Relaxed point defects in InLiO2 (R-3m)

Each is one defect in a periodic cell, named by the atoms that it adds and removes. Nearby atoms may have rearranged, and its site needn't be the most stable one. Unless it was free, the lattice is the bulk crystal's, which may come from another functional.

One interstitial H atom (HIn18Li18O36, charge +1), loosely relaxed in r2SCAN:
73
Lattice="-9.5267 0 0 -4.7633 8.2504 0 -3.1756 3.6668 -9.978" pbc="T T T"
In -12.699 3.669 -9.968
In -6.348 3.672 -9.976
In -9.52 9.167 -9.975
O -11.114 4.583 -8.762
O -7.935 4.587 -8.779
O -4.754 4.585 -8.762
O -12.7 7.348 -8.774
O -9.522 7.336 -8.779
O -6.346 7.337 -8.787
O -14.276 10.078 -8.775
O -11.126 10.078 -8.771
O -7.933 10.094 -8.76
Li -9.506 5.511 -7.51
Li -6.364 5.511 -7.51
Li -12.703 5.859 -7.493
Li -11.125 8.247 -7.485
Li -7.935 8.232 -7.509
Li -14.286 8.25 -7.488
Li -15.56 10.816 -7.492
Li -9.857 10.81 -7.486
Li -12.708 10.992 -7.485
H -3.187 3.647 -7.227
O -9.533 3.645 -6.191
O -6.346 3.645 -6.19
O -3.177 3.663 -6.246
O -11.133 6.418 -6.192
O -7.939 6.414 -6.199
O -4.748 6.417 -6.192
O -12.703 9.164 -6.162
O -9.54 9.179 -6.189
O -6.342 9.177 -6.191
In -11.066 4.609 -4.979
In -7.938 4.582 -5.002
In -4.809 4.608 -4.978
In -12.702 7.34 -4.951
In -9.527 7.333 -5.002
In -6.35 7.333 -5.002
In -7.938 10.029 -4.977
In -9.519 1.827 -4.949
In -6.358 1.827 -4.946
O -11.149 2.772 -3.842
O -7.938 2.766 -3.772
O -4.724 2.772 -3.841
O -12.7 5.456 -3.844
O -9.506 5.511 -3.789
O -6.366 5.511 -3.787
O -14.301 8.242 -3.773
O -11.1 8.241 -3.772
O -7.936 8.23 -3.787
Li -7.933 0.918 -2.463
Li -9.489 3.684 -2.466
Li -6.39 3.698 -2.467
Li -3.166 3.672 -2.513
Li -11.078 6.439 -2.466
Li -7.933 6.419 -2.501
Li -4.804 6.428 -2.468
Li -9.518 9.117 -2.467
Li -6.361 9.127 -2.468
O -9.526 1.836 -1.2
O -6.352 1.832 -1.208
O -3.174 1.825 -1.212
O -11.111 4.585 -1.209
O -7.937 4.58 -1.198
O -4.769 4.589 -1.211
O -12.7 7.331 -1.2
O -9.528 7.335 -1.198
O -6.353 7.331 -1.193
In -6.351 0.006 0
In -7.933 2.746 0
In -1.59 2.747 -0.013
In -4.761 2.751 -0.015
In -9.526 5.5 -0.012
In -3.179 5.499 -0.012

One interstitial H atom (HIn18Li18O36, charge -1), loosely relaxed in r2SCAN:
73
Lattice="-9.5267 0 0 -4.7633 8.2504 0 -3.1756 3.6668 -9.978" pbc="T T T"
In -9.533 3.665 -9.962
In -3.174 3.664 -9.963
In -4.768 6.426 -9.962
In -12.709 9.168 -9.964
In -6.36 3.666 -9.888
O -11.116 4.604 -8.8
O -7.966 4.616 -8.776
O -4.743 4.6 -8.751
O -12.689 7.33 -8.801
O -9.533 7.335 -8.841
O -6.366 7.338 -8.8
O -14.297 10.083 -8.77
O -11.104 10.05 -8.777
O -7.946 10.075 -8.8
Li -9.488 5.514 -7.556
Li -11.084 8.286 -7.556
Li -12.725 5.488 -7.545
Li -7.851 8.304 -7.456
Li -6.367 5.613 -7.414
Li -14.388 8.327 -7.428
Li -15.865 10.88 -7.427
Li -12.803 10.942 -7.385
Li -9.439 10.934 -7.414
O -11.112 6.415 -6.304
O -6.356 9.166 -6.304
O -9.512 3.614 -6.195
O -3.192 3.618 -6.203
O -6.361 3.662 -6.193
O -7.903 6.422 -6.2
O -4.812 6.426 -6.204
O -12.737 9.206 -6.198
O -9.506 9.197 -6.203
In -11.114 4.605 -5.101
In -12.68 7.322 -5.104
In -9.548 7.322 -5.088
In -7.944 4.585 -4.999
In -4.765 4.583 -5.015
In -11.117 10.08 -4.998
In -3.127 1.802 -4.861
In -6.352 7.393 -4.86
In -9.579 1.801 -4.843
H -6.353 9.156 -3.972
O -7.928 2.758 -3.784
O -4.769 2.758 -3.793
O -12.69 5.506 -3.845
O -9.544 5.509 -3.837
O -6.348 5.497 -3.793
O -11.115 8.23 -3.837
O -11.113 3.04 -3.735
O -14.028 8.109 -3.737
O -8.194 8.112 -3.727
Li -6.352 3.669 -2.554
Li -3.076 3.794 -2.566
Li -11.122 6.414 -2.589
Li -4.603 6.445 -2.566
Li -9.633 3.779 -2.549
Li -8.092 6.463 -2.53
Li -12.656 9.017 -2.549
Li -9.571 9.015 -2.53
Li -1.636 0.9 -2.266
O -9.564 1.816 -1.198
O -6.354 1.808 -1.227
O -3.157 1.8 -1.169
O -11.121 4.598 -1.19
O -7.964 4.597 -1.227
O -4.75 4.595 -1.231
O -12.695 7.325 -1.189
O -9.533 7.333 -1.159
O -6.374 7.372 -1.171
In -7.946 2.749 -0.066
In -4.765 2.753 -0.057
In -6.353 5.504 -0.057
In -3.179 5.502 -0.002

One interstitial H atom (HIn18Li18O36, atomic moments summing to 0.8 μB), loosely relaxed in r2SCAN:
73
Lattice="-9.5267 0 0 -4.7633 8.2504 0 -3.1756 3.6668 -9.978" pbc="T T T"
In -6.364 3.662 -9.918
In -3.176 3.662 -9.947
In -4.771 6.423 -9.949
O -11.111 4.591 -8.786
O -7.957 4.6 -8.776
O -4.761 4.589 -8.755
O -12.698 7.338 -8.787
O -9.529 7.335 -8.812
O -6.366 7.342 -8.786
O -14.298 10.083 -8.783
O -11.114 10.064 -8.777
O -7.942 10.071 -8.785
Li -12.714 5.497 -7.514
Li -9.507 5.51 -7.534
Li -6.367 5.536 -7.464
Li -14.318 8.286 -7.478
Li -11.1 8.268 -7.534
Li -7.917 8.266 -7.507
Li -15.864 10.961 -7.475
Li -12.745 10.977 -7.45
Li -9.505 10.971 -7.462
O -11.113 6.418 -6.264
O -9.52 3.646 -6.207
O -6.359 3.662 -6.194
O -3.186 3.651 -6.213
O -7.928 6.414 -6.21
O -4.781 6.416 -6.214
O -12.716 9.185 -6.207
O -9.524 9.18 -6.21
O -6.351 9.168 -6.213
In -11.115 4.606 -5.063
In -12.684 7.324 -5.062
In -9.543 7.326 -5.051
In -9.528 1.833 -4.958
In -3.175 1.834 -4.97
In -7.942 4.584 -4.998
In -4.765 4.584 -5.009
In -6.351 7.335 -4.972
In -11.116 10.082 -4.996
O -7.937 2.754 -3.793
O -4.764 2.755 -3.799
O -11.12 2.895 -3.797
O -12.693 5.508 -3.828
O -9.539 5.509 -3.825
O -6.349 5.501 -3.799
O -14.17 8.175 -3.797
O -11.115 8.237 -3.823
O -8.045 8.19 -3.798
H -6.319 9.186 -3.833
Li -9.575 3.717 -2.515
Li -6.353 3.669 -2.529
Li -3.142 3.722 -2.527
Li -11.117 6.417 -2.549
Li -7.995 6.433 -2.506
Li -4.702 6.422 -2.527
Li -12.685 9.101 -2.513
Li -9.543 9.11 -2.504
Li -1.624 0.899 -2.173
O -9.559 1.817 -1.19
O -6.357 1.821 -1.22
O -3.163 1.81 -1.182
O -11.121 4.58 -1.201
O -7.955 4.588 -1.22
O -4.762 4.587 -1.225
O -12.71 7.334 -1.2
O -9.527 7.336 -1.19
O -6.367 7.359 -1.181
In -6.355 0.001 -0.003
In -7.946 2.748 -0.032
In -4.767 2.75 -0.032
In -9.532 5.501 -0.005
In -6.355 5.501 -0.031
In -3.182 5.5 -0.014
